Relaxed crystal structures

Mn2Pd (Cmmm), relaxed in r2SCAN:
{"group": "Cmmm", "cell": {"a": 12.29, "b": 3.951, "c": 3.652}, "sites": [["Mn", "2a", 0, 0, 0], ["Mn", "2c", 0.5, 0, 0.5], ["Mn", "4h", 0.1724, 0, 0.5], ["Pd", "4g", 0.3391, 0, 0]]}

LiMnPd2 (P-6m2), relaxed in r2SCAN:
{"group": "P-6m2", "cell": {"a": 2.848, "c": 8.335}, "sites": [["Mn", "1a", 0, 0, 0], ["Li", "1b", 0, 0, 0.5], ["Pd", "2h", "1/3", "2/3", 0.2488]]}

CaMn3Pd2 (P6/mmm), relaxed in r2SCAN:
{"group": "P6/mmm", "cell": {"a": 5.458, "c": 4.291}, "sites": [["Ca", "1a", 0, 0, 0], ["Pd", "2c", "1/3", "2/3", 0], ["Mn", "3g", 0.5, 0, 0.5]]}

Mn2IrPd2 (Cmmm), relaxed in r2SCAN:
{"group": "Cmmm", "cell": {"a": 19.209, "b": 3.862, "c": 3.867}, "sites": [["Mn", "2a", 0, 0, 0], ["Mn", "2c", 0.5, 0, 0.5], ["Mn", "4h", 0.1, 0, 0.5], ["Ir", "4g", 0.4074, 0, 0], ["Pd", "4g", 0.1969, 0, 0], ["Pd", "4h", 0.3033, 0, 0.5]]}

YMn2IrPd2 (Pmmm), relaxed in r2SCAN:
{"group": "Pmmm", "cell": {"a": 3.929, "b": 4.105, "c": 12.027}, "sites": [["Mn", "1b", 0.5, 0, 0], ["Mn", "1e", 0, 0.5, 0], ["Mn", "2t", 0.5, 0.5, 0.1465], ["Ir", "2q", 0, 0, 0.1405], ["Y", "2s", 0.5, 0, 0.3306], ["Pd", "2r", 0, 0.5, 0.3195], ["Pd", "1c", 0, 0, 0.5], ["Pd", "1h", 0.5, 0.5, 0.5]]}

VMn3Pd2 (Cmmm), relaxed in r2SCAN:
{"group": "Cmmm", "cell": {"a": 12.801, "b": 4.254, "c": 3.231}, "sites": [["V", "2a", 0, 0, 0], ["Mn", "2c", 0.5, 0, 0.5], ["Mn", "4h", 0.1646, 0, 0.5], ["Pd", "4g", 0.3341, 0, 0]]}

VMn2Pd3 (Amm2), relaxed in r2SCAN:
{"group": "Amm2", "cell": {"a": 3.957, "b": 3.847, "c": 11.632}, "sites": [["Mn", "2b", 0.5, 0, -0.0104], ["Mn", "2a", 0, 0, 0.5], ["V", "2a", 0, 0, 0.1745], ["Pd", "2b", 0.5, 0, 0.656], ["Pd", "2b", 0.5, 0, 0.3318], ["Pd", "2a", 0, 0, 0.835]]}

Mn4IrPd3 (I4mm), relaxed in r2SCAN:
{"group": "I4mm", "cell": {"a": 3.907, "c": 15.26}, "sites": [["Mn", "4b", 0, 0.5, 0], ["Mn", "2a", 0, 0, 0.6262], ["Mn", "2a", 0, 0, 0.3689], ["Ir", "2a", 0, 0, 0.1137], ["Pd", "2a", 0, 0, 0.8778], ["Pd", "4b", 0, 0.5, 0.2462]]}

Mn4OsPd3 (I4mm), relaxed in r2SCAN:
{"group": "I4mm", "cell": {"a": 3.88, "c": 15.282}, "sites": [["Mn", "4b", 0, 0.5, 0], ["Mn", "2a", 0, 0, 0.6227], ["Mn", "2a", 0, 0, 0.369], ["Os", "2a", 0, 0, 0.1124], ["Pd", "2a", 0, 0, 0.8768], ["Pd", "4b", 0, 0.5, 0.2438]]}

Mn4Ir2Pd4Si (P4/mmm), relaxed in r2SCAN:
{"group": "P4/mmm", "cell": {"a": 3.892, "c": 10.548}, "sites": [["Mn", "2f", 0, 0.5, 0], ["Mn", "2h", 0.5, 0.5, 0.1776], ["Ir", "2g", 0, 0, 0.1667], ["Pd", "4i", 0, 0.5, 0.363], ["Si", "1d", 0.5, 0.5, 0.5]]}

Mn4Ir2Pd4Si (I4mm), relaxed in r2SCAN:
{"group": "I4mm", "cell": {"a": 3.901, "c": 21.01}, "sites": [["Mn", "4b", 0, 0.5, 0], ["Mn", "2a", 0, 0, 0.5914], ["Mn", "2a", 0, 0, 0.4114], ["Ir", "2a", 0, 0, 0.0828], ["Ir", "2a", 0, 0, 0.916], ["Pd", "4b", 0, 0.5, 0.182], ["Pd", "4b", 0, 0.5, 0.3184], ["Si", "2a", 0, 0, 0.2499]]}
